Relaxed structures: LaTi3O7

In LaTi3O7, one O atom in 28 (site 5 of 7) was replaced by N, S or Cl. All runs used one cell of 44 atoms, in which the atoms and the lattice relaxed.

LaTi3O7 (P21/m), relaxed in r2SCAN:
{"group": "P2_1/m", "cell": {"a": 6.483, "b": 3.9, "c": 10.363, "beta": 96.58}, "sites": [["La", "2e", 0.0007, 0.25, 0.1628], ["O", "2e", 0.0581, 0.75, 0.3534], ["O", "2e", 0.1615, 0.75, 0.0651], ["O", "2e", 0.2214, 0.75, 0.6331], ["O", "2e", 0.2392, 0.25, 0.8358], ["O", "2e", 0.3593, 0.25, 0.4714], ["O", "2e", 0.4499, 0.75, 0.2887], ["O", "2e", 0.4674, 0.25, 0.0797], ["Ti", "2e", 0.2528, 0.25, 0.6484], ["Ti", "2e", 0.3073, 0.75, 0.4495], ["Ti", "2e", 0.4602, 0.75, 0.1038]]}

LaTi3O7 (P21/m), relaxed in PBEsol:
{"group": "P2_1/m", "cell": {"a": 6.45, "b": 3.886, "c": 10.282, "beta": 96.42}, "sites": [["La", "2e", 0.0008, 0.75, 0.8377], ["O", "2e", 0.059, 0.75, 0.3524], ["O", "2e", 0.1597, 0.75, 0.0648], ["O", "2e", 0.219, 0.75, 0.6339], ["O", "2e", 0.2384, 0.25, 0.8369], ["O", "2e", 0.3594, 0.25, 0.4704], ["O", "2e", 0.4505, 0.75, 0.2891], ["O", "2e", 0.466, 0.25, 0.0807], ["Ti", "2e", 0.2515, 0.25, 0.6485], ["Ti", "2e", 0.3081, 0.75, 0.45], ["Ti", "2e", 0.4597, 0.75, 0.1034]]}

LaTi3O7 (P21/m), relaxed in r2SCAN+D3(BJ):
{"group": "P2_1/m", "cell": {"a": 6.453, "b": 3.895, "c": 10.311, "beta": 96.53}, "sites": [["La", "2e", 0.0051, 0.25, 0.1632], ["O", "2e", 0.0585, 0.75, 0.3533], ["O", "2e", 0.161, 0.75, 0.0642], ["O", "2e", 0.2206, 0.75, 0.6339], ["O", "2e", 0.2384, 0.25, 0.8367], ["O", "2e", 0.3592, 0.25, 0.471], ["O", "2e", 0.4495, 0.75, 0.2886], ["O", "2e", 0.4656, 0.25, 0.0805], ["Ti", "2e", 0.252, 0.25, 0.649], ["Ti", "2e", 0.308, 0.75, 0.4502], ["Ti", "2e", 0.4608, 0.75, 0.1035]]}

LaTi3O7 (P21/m), relaxed in HSE06:
{"group": "P2_1/m", "cell": {"a": 6.485, "b": 3.88, "c": 10.348, "beta": 96.76}, "sites": [["La", "2e", 0.0091, 0.75, 0.8371], ["O", "2e", 0.0571, 0.75, 0.3553], ["O", "2e", 0.1632, 0.75, 0.0673], ["O", "2e", 0.2232, 0.75, 0.6342], ["O", "2e", 0.2402, 0.25, 0.8348], ["O", "2e", 0.3601, 0.25, 0.4704], ["O", "2e", 0.4512, 0.75, 0.2893], ["O", "2e", 0.4721, 0.25, 0.0783], ["Ti", "2e", 0.2537, 0.25, 0.646], ["Ti", "2e", 0.3061, 0.75, 0.4505], ["Ti", "2e", 0.4587, 0.75, 0.1052]]}

N substituting for O (site 5 of 7) in LaTi3O7 (P21/m), 1 in 28, relaxed in r2SCAN:
44
Lattice="-6.5065 3.8855 0.007 6.5065 3.8855 -0.007 1.2043 -3.8855 -10.325" pbc="T T T"
O 2.176 -2.91 -9.668
O 2.176 0.967 -9.668
O -2.378 -0.971 -9.499
O 4.145 -0.971 -9.512
Ti -2.443 0.968 -9.26
Ti 4.063 0.975 -9.267
La 1.043 -0.971 -8.627
O -0.556 0.955 -8.625
O 5.95 0.988 -8.632
La 1.02 2.914 -8.637
O -2.728 0.974 -7.356
O 3.779 0.969 -7.363
O 1.199 0.909 -6.739
Ti 5.644 0.919 -6.731
Ti -0.862 1.023 -6.724
O 1.199 4.92 -6.739
N -0.612 2.914 -6.466
O -0.667 -0.971 -6.413
Ti -3.839 0.976 -5.722
Ti 2.668 0.967 -5.729
O 2.934 2.914 -5.463
O -3.518 2.914 -5.42
O -1.746 0.961 -4.881
O 4.76 0.981 -4.888
Ti -1.436 2.914 -4.651
Ti 5.055 2.914 -4.607
O 1.869 0.963 -3.837
O 1.869 4.866 -3.837
O 0.022 -0.971 -3.586
Ti -4.423 2.914 -3.592
O 0.027 2.914 -3.562
Ti 2.035 2.914 -3.634
O -2.595 2.914 -2.959
O 3.901 2.914 -2.997
La 0.165 0.976 -1.674
O -4.753 2.914 -1.691
O 1.76 2.914 -1.705
La 0.165 4.852 -1.674
Ti -2.863 2.914 -1.058
Ti 3.63 2.914 -1.07
O -2.942 4.857 -0.826
O 3.565 4.857 -0.833
O -0.98 2.914 -0.653
O -0.984 6.8 -0.671

N substituting for O (site 5 of 7) in LaTi3O7 (P21/m), 1 in 28, relaxed in PBEsol:
44
Lattice="-6.4675 3.8739 -0.0044 6.4675 3.8739 0.0044 1.1791 -3.8739 -10.242" pbc="T T T"
O 2.136 -2.9 -9.592
O 2.136 0.963 -9.592
O -2.391 -0.968 -9.419
O 4.093 -0.968 -9.418
Ti -2.446 0.965 -9.196
Ti 4.021 0.972 -9.192
La 1.015 -0.968 -8.563
O -0.56 0.952 -8.573
O 5.908 0.985 -8.568
La 0.989 2.905 -8.57
O -2.722 0.967 -7.301
O 3.745 0.97 -7.297
O 1.183 0.91 -6.689
Ti 5.606 0.922 -6.669
Ti -0.862 1.015 -6.673
O 1.183 4.9 -6.689
O -0.654 -0.968 -6.382
N -0.605 2.905 -6.43
Ti -3.822 0.974 -5.677
Ti 2.645 0.963 -5.672
O -3.506 2.905 -5.395
O 2.913 2.905 -5.417
O -1.748 0.96 -4.839
O 4.719 0.976 -4.835
Ti -1.439 2.905 -4.625
Ti 5.012 2.905 -4.571
O 1.837 0.961 -3.791
O 1.837 4.849 -3.791
O 0.013 -0.968 -3.553
Ti -4.412 2.905 -3.571
Ti 2.008 2.905 -3.599
O 0.014 2.905 -3.524
O 3.87 2.905 -2.967
O -2.588 2.905 -2.945
La 0.168 0.973 -1.655
O -4.736 2.905 -1.673
O 1.738 2.905 -1.675
La 0.168 4.837 -1.655
Ti -2.846 2.905 -1.052
Ti 3.611 2.905 -1.052
O -2.913 4.842 -0.837
O 3.554 4.842 -0.832
O -0.968 6.779 -0.663
O -0.964 2.905 -0.645

N substituting for O (site 5 of 7) in LaTi3O7 (P21/m), 1 in 28, relaxed in r2SCAN+D3(BJ):
44
Lattice="-6.4726 3.8815 0.0037 6.4726 3.8815 -0.0037 1.1928 -3.8815 -10.2703" pbc="T T T"
O 2.159 -2.907 -9.627
O 2.159 0.966 -9.627
O 4.104 -0.97 -9.451
O -2.383 -0.97 -9.441
Ti -2.43 0.968 -9.218
Ti 4.043 0.973 -9.222
La 1.06 -0.97 -8.578
O -0.549 0.956 -8.59
O 5.924 0.985 -8.594
La 1.044 2.911 -8.586
O -2.718 0.971 -7.321
O 3.754 0.97 -7.325
O 1.192 0.907 -6.703
Ti 5.62 0.919 -6.699
Ti -0.853 1.022 -6.696
O 1.192 4.915 -6.703
O -0.662 -0.97 -6.39
N -0.605 2.911 -6.437
Ti -3.816 0.975 -5.687
Ti 2.656 0.965 -5.691
O -3.506 2.911 -5.398
O 2.913 2.911 -5.436
O -1.741 0.961 -4.854
O 4.732 0.98 -4.858
Ti -1.436 2.911 -4.633
Ti 5.022 2.911 -4.589
O 1.85 0.962 -3.808
O 1.85 4.86 -3.808
O 0.018 -0.97 -3.568
Ti -4.411 2.911 -3.57
Ti 2.014 2.911 -3.607
O 0.02 2.911 -3.54
O 3.881 2.911 -2.978
O -2.582 2.911 -2.944
La 0.134 0.975 -1.667
O -4.737 2.911 -1.675
O 1.743 2.911 -1.686
La 0.134 4.847 -1.667
Ti 3.608 2.911 -1.059
Ti -2.853 2.911 -1.05
O -2.913 4.852 -0.834
O 3.56 4.852 -0.838
O -0.977 6.793 -0.656
O -0.974 2.911 -0.638

S substituting for O (site 5 of 7) in LaTi3O7 (P21/m), 1 in 28, relaxed in r2SCAN:
44
Lattice="-6.4689 3.9327 0.0226 6.4689 3.9327 -0.0226 1.2228 -3.9327 -10.4418" pbc="T T T"
O 2.219 -2.953 -9.914
O 2.219 0.986 -9.914
O 4.06 -0.983 -9.588
O -2.473 -0.983 -9.5
Ti -2.326 0.967 -9.485
Ti 4.143 0.999 -9.507
La 1.307 2.95 -8.953
La 1.359 -0.983 -8.828
O 5.977 1.067 -8.758
O -0.492 0.9 -8.735
O 3.799 0.947 -7.452
O -2.67 1.019 -7.429
Ti -0.863 0.829 -6.911
Ti 5.606 1.137 -6.934
O 1.258 0.609 -6.843
O -5.211 1.357 -6.821
O -0.831 -0.983 -6.425
S -0.038 2.95 -6.375
Ti -3.801 1.012 -5.795
Ti 2.667 0.954 -5.818
O 2.895 2.95 -5.507
O -3.45 2.95 -5.35
O 4.737 0.989 -4.965
O -1.732 0.977 -4.943
Ti 4.909 2.95 -4.56
Ti -1.577 2.95 -4.48
O 1.82 0.967 -3.936
O 1.82 4.932 -3.936
Ti 1.941 2.95 -3.669
O -0.031 -0.983 -3.59
Ti -4.48 2.95 -3.555
O -0.056 2.95 -3.431
O 3.822 2.95 -3.044
O -2.6 2.95 -2.925
La 0.01 1.006 -1.707
O -4.756 2.95 -1.691
O 1.733 2.95 -1.732
La 0.01 4.893 -1.707
Ti 3.536 2.95 -1.011
Ti -2.888 2.95 -0.921
O -2.83 4.926 -0.901
O 3.639 4.906 -0.923
O -0.979 2.95 -0.59
O -0.972 6.882 -0.638

S substituting for O (site 5 of 7) in LaTi3O7 (P21/m), 1 in 28, relaxed in PBEsol:
44
Lattice="-6.4373 3.913 0.0098 6.4373 3.913 -0.0098 1.1964 -3.913 -10.3497" pbc="T T T"
O 2.177 -2.935 -9.828
O 2.177 0.979 -9.828
O 3.992 -0.978 -9.485
O -2.492 -0.978 -9.415
Ti -2.341 0.972 -9.397
Ti 4.096 0.985 -9.407
La 1.28 2.935 -8.882
La 1.312 -0.978 -8.758
O -0.5 0.92 -8.672
O 5.937 1.036 -8.682
O 3.769 0.937 -7.382
O -2.668 1.02 -7.372
Ti 5.581 1.119 -6.856
O 1.24 0.609 -6.794
Ti -0.857 0.837 -6.847
O -5.198 1.348 -6.784
O -0.816 -0.978 -6.388
S 0.011 2.935 -6.29
Ti -3.791 1.005 -5.751
Ti 2.647 0.952 -5.761
O 2.892 2.935 -5.465
O -3.443 2.935 -5.324
O -1.735 0.975 -4.902
O 4.702 0.981 -4.912
Ti -1.578 2.935 -4.458
Ti 4.874 2.935 -4.521
O 1.788 0.963 -3.887
O 1.788 4.907 -3.887
O -0.041 -0.978 -3.551
Ti 1.911 2.935 -3.648
Ti -4.467 2.935 -3.536
O -0.073 2.935 -3.382
O 3.785 2.935 -3.011
O -2.6 2.935 -2.901
La 0.02 1.001 -1.695
O -4.744 2.935 -1.672
O 1.71 2.935 -1.707
La 0.02 4.868 -1.695
Ti 3.516 2.935 -0.997
Ti -2.874 2.935 -0.916
O -2.812 4.898 -0.902
O 3.625 4.885 -0.912
O -0.97 2.935 -0.583
O -0.965 6.848 -0.638

S substituting for O (site 5 of 7) in LaTi3O7 (P21/m), 1 in 28, relaxed in r2SCAN+D3(BJ):
44
Lattice="-6.4457 3.9245 0.0224 6.4457 3.9245 -0.0224 1.2182 -3.9245 -10.3896" pbc="T T T"
O 2.211 -2.947 -9.871
O 2.211 0.984 -9.871
O 4.04 -0.981 -9.53
Ti 4.127 0.993 -9.459
O -2.462 -0.981 -9.445
Ti -2.318 0.969 -9.437
La 1.317 2.943 -8.9
La 1.357 -0.981 -8.785
O -0.484 0.909 -8.698
O 5.962 1.053 -8.72
O 3.783 0.944 -7.417
O -2.663 1.018 -7.395
Ti -0.849 0.832 -6.876
Ti 5.597 1.131 -6.898
O 1.251 0.607 -6.812
O -5.194 1.355 -6.79
O -0.822 -0.981 -6.402
S -0.018 2.943 -6.332
Ti -3.784 1.01 -5.768
Ti 2.662 0.952 -5.79
O 2.892 2.943 -5.479
O -3.443 2.943 -5.33
O -1.726 0.977 -4.915
O 4.72 0.986 -4.938
Ti -1.572 2.943 -4.465
Ti 4.886 2.943 -4.546
O 1.809 0.968 -3.915
O 1.809 4.918 -3.915
O -0.032 -0.981 -3.574
Ti 1.93 2.943 -3.642
Ti -4.47 2.943 -3.536
O -0.062 2.943 -3.407
O 3.811 2.943 -3.023
O -2.594 2.943 -2.91
La -0.01 1.001 -1.702
O -4.747 2.943 -1.676
O 1.72 2.943 -1.717
La -0.01 4.886 -1.702
Ti 3.525 2.943 -1.005
Ti -2.881 2.943 -0.917
O -2.813 4.914 -0.904
O 3.633 4.897 -0.926
O -0.977 2.943 -0.581
O -0.97 6.868 -0.628

S substituting for O (site 5 of 7) in LaTi3O7 (P21/m), 1 in 28, relaxed in HSE06:
44
Lattice="-6.4457 3.9226 0.0374 6.4457 3.9226 -0.0374 1.2422 -3.9226 -10.449" pbc="T T T"
O 2.245 -2.95 -9.899
O 2.245 0.989 -9.899
O 4.121 -0.981 -9.68
Ti -2.286 0.924 -9.506
Ti 4.16 1.037 -9.543
O -2.445 -0.981 -9.438
La 1.253 2.942 -9.001
La 1.425 -0.981 -8.794
O 5.989 1.091 -8.759
O -0.456 0.87 -8.722
O 3.833 0.877 -7.467
O -2.613 1.084 -7.43
Ti 5.563 1.14 -6.968
Ti -0.883 0.821 -6.93
O 1.262 0.611 -6.815
O -5.183 1.35 -6.778
O -0.864 -0.981 -6.417
S -0.053 2.942 -6.374
Ti 2.634 0.99 -5.762
Ti -3.811 0.971 -5.725
O 2.908 2.942 -5.636
O -3.412 2.942 -5.298
O 4.735 0.99 -4.974
O -1.71 0.972 -4.936
Ti -1.593 2.942 -4.451
Ti 4.915 2.942 -4.549
O 1.818 0.909 -3.907
O 1.818 4.975 -3.907
Ti 1.895 2.942 -3.838
O -0.031 -0.981 -3.583
Ti -4.426 2.942 -3.53
O -0.061 2.942 -3.457
O 3.767 2.942 -3.134
O -2.562 2.942 -2.909
O 1.726 2.942 -1.751
La 0.096 1.025 -1.698
O -4.714 2.942 -1.683
La 0.096 4.859 -1.698
Ti 3.482 2.942 -1.07
Ti -2.849 2.942 -0.855
O -2.841 4.938 -0.894
O 3.604 4.869 -0.931
O -0.96 6.865 -0.684
O -0.953 2.942 -0.562

Cl substituting for O (site 5 of 7) in LaTi3O7 (P21/m), 1 in 28, relaxed in r2SCAN:
44
Lattice="-6.4542 3.9515 0.0172 6.4542 3.9515 -0.0172 1.2118 -3.9515 -10.4438" pbc="T T T"
O 2.196 -2.955 -9.928
O 2.196 0.98 -9.928
O 4.045 -0.988 -9.573
O -2.483 -0.988 -9.491
Ti -2.321 0.985 -9.493
Ti 4.133 0.991 -9.51
La 1.359 2.964 -9.006
La 1.351 -0.988 -8.829
O 5.955 1.051 -8.756
O -0.499 0.925 -8.739
O 3.742 0.936 -7.451
O -2.712 1.039 -7.433
Ti -0.87 0.797 -6.915
Ti 5.585 1.179 -6.932
O 1.19 0.641 -6.789
O -5.264 1.334 -6.771
O -0.907 -0.988 -6.488
Cl -0.065 2.964 -6.436
Ti 2.664 0.941 -5.825
Ti -3.79 1.035 -5.808
O 2.851 2.964 -5.481
O -3.472 2.964 -5.358
O -1.682 1.011 -4.964
O 4.772 0.965 -4.981
Ti 4.875 2.964 -4.571
Ti -1.627 2.964 -4.424
O 1.871 0.985 -3.917
O 1.871 4.942 -3.917
O -0.004 -0.988 -3.645
Ti -4.507 2.964 -3.557
Ti 1.966 2.964 -3.62
O -0.011 2.964 -3.519
O 3.864 2.964 -3.015
O -2.572 2.964 -2.902
La -0.008 1.016 -1.722
O -4.756 2.964 -1.685
O 1.726 2.964 -1.715
La -0.008 4.912 -1.722
Ti 3.542 2.964 -0.991
Ti -2.895 2.964 -0.895
O -2.816 4.947 -0.9
O 3.638 4.931 -0.918
O -0.967 2.964 -0.59
O -0.951 6.915 -0.635

Cl substituting for O (site 5 of 7) in LaTi3O7 (P21/m), 1 in 28, relaxed in PBEsol:
44
Lattice="-6.4178 3.9349 -0.0013 6.4178 3.9349 0.0013 1.1753 -3.9349 -10.3524" pbc="T T T"
O 2.146 -2.938 -9.837
O 2.146 0.97 -9.837
O 3.975 -0.984 -9.47
O -2.507 -0.984 -9.407
Ti -2.344 0.988 -9.411
Ti 4.074 0.979 -9.41
La 1.314 2.951 -8.942
La 1.294 -0.984 -8.753
O -0.512 0.94 -8.679
O 5.906 1.028 -8.678
O 3.701 0.922 -7.38
O -2.716 1.045 -7.381
Ti -0.889 0.807 -6.859
Ti 5.528 1.16 -6.858
O 1.159 0.64 -6.721
O -5.259 1.327 -6.722
O -0.909 -0.984 -6.476
Cl -0.049 2.951 -6.375
Ti -3.792 1.025 -5.75
Ti 2.625 0.942 -5.749
O 2.834 2.951 -5.451
O -3.453 2.951 -5.335
O -1.692 1.007 -4.919
O 4.725 0.96 -4.918
Ti 4.847 2.951 -4.538
Ti -1.625 2.951 -4.401
O 1.824 0.978 -3.849
O 1.824 4.925 -3.849
O -0.015 -0.984 -3.616
Ti 1.95 2.951 -3.6
Ti -4.481 2.951 -3.544
O -0.022 2.951 -3.482
O 3.824 2.951 -2.987
O -2.573 2.951 -2.88
La 0.02 1.013 -1.713
O -4.738 2.951 -1.667
O 1.706 2.951 -1.684
La 0.02 4.889 -1.713
Ti 3.519 2.951 -0.979
Ti -2.875 2.951 -0.89
O -2.798 4.924 -0.906
O 3.62 4.913 -0.905
O -0.953 2.951 -0.587
O -0.939 6.886 -0.645

Cl substituting for O (site 5 of 7) in LaTi3O7 (P21/m), 1 in 28, relaxed in r2SCAN+D3(BJ):
44
Lattice="-6.4314 3.9431 0.0183 6.4314 3.9431 -0.0183 1.2095 -3.9431 -10.3912" pbc="T T T"
O 2.19 -2.95 -9.885
O 2.19 0.979 -9.885
O 4.026 -0.986 -9.517
Ti 4.119 0.986 -9.464
O -2.469 -0.986 -9.433
Ti -2.312 0.985 -9.445
La 1.368 2.957 -8.948
La 1.358 -0.986 -8.782
O -0.488 0.934 -8.702
O 5.943 1.037 -8.72
O 3.726 0.93 -7.418
O -2.706 1.042 -7.399
Ti -0.855 0.799 -6.882
Ti 5.577 1.172 -6.9
O 1.184 0.64 -6.755
O -5.247 1.332 -6.736
O -0.906 -0.986 -6.47
Cl -0.049 2.957 -6.393
Ti 2.663 0.94 -5.799
Ti -3.768 1.032 -5.78
O 2.841 2.957 -5.458
O -3.468 2.957 -5.333
O 4.759 0.962 -4.954
O -1.672 1.009 -4.936
Ti 4.853 2.957 -4.559
Ti -1.623 2.957 -4.409
O 1.865 0.985 -3.896
O 1.865 4.93 -3.896
O -0.004 -0.986 -3.628
Ti 1.954 2.957 -3.593
Ti -4.497 2.957 -3.532
O -0.013 2.957 -3.497
O 3.855 2.957 -2.997
O -2.562 2.957 -2.885
La -0.03 1.012 -1.717
O -4.745 2.957 -1.668
O 1.715 2.957 -1.7
La -0.03 4.903 -1.717
Ti 3.532 2.957 -0.984
Ti -2.885 2.957 -0.889
O -2.799 4.936 -0.904
O 3.633 4.922 -0.922
O -0.963 2.957 -0.579
O -0.949 6.9 -0.625

Cl substituting for O (site 5 of 7) in LaTi3O7 (P21/m), 1 in 28, relaxed in HSE06:
44
Lattice="-6.4044 3.9567 -0.0017 6.4044 3.9567 0.0017 1.1718 -3.9567 -10.4562" pbc="T T T"
O 2.145 -2.944 -9.907
O 2.145 0.966 -9.907
O 4.056 -0.989 -9.668
O -2.507 -0.989 -9.452
Ti -2.297 0.949 -9.512
Ti 4.108 1.03 -9.51
La 1.242 2.967 -9.052
La 1.16 -0.989 -8.812
O -0.528 0.959 -8.746
O 5.876 1.019 -8.745
O 3.691 0.899 -7.414
O -2.713 1.079 -7.416
O -0.893 -0.989 -6.774
Ti -0.957 0.808 -6.83
Ti 5.448 1.171 -6.828
O 1.15 0.638 -6.719
O -5.255 1.341 -6.721
Cl -0.06 2.967 -6.46
Ti 2.601 0.915 -5.782
Ti -3.804 1.063 -5.784
O 2.861 2.967 -5.495
O -3.486 2.967 -5.354
O 4.691 0.893 -4.969
O -1.714 1.085 -4.971
Ti 4.892 2.967 -4.799
Ti -1.587 2.967 -4.373
O 1.856 1.008 -3.877
O 1.856 4.927 -3.877
O 0.034 -0.989 -3.803
Ti -4.507 2.967 -3.595
Ti 2.078 2.967 -3.599
O -0.022 2.967 -3.511
O 3.833 2.967 -3.04
O -2.575 2.967 -2.92
La 0.035 1.04 -1.686
O -4.743 2.968 -1.725
O 1.717 2.967 -1.723
La 0.035 4.895 -1.686
Ti 3.533 2.967 -1.015
Ti -2.909 2.968 -0.879
O 3.599 4.91 -0.903
O -2.805 4.982 -0.904
O -0.928 6.924 -0.703
O -0.979 2.967 -0.595
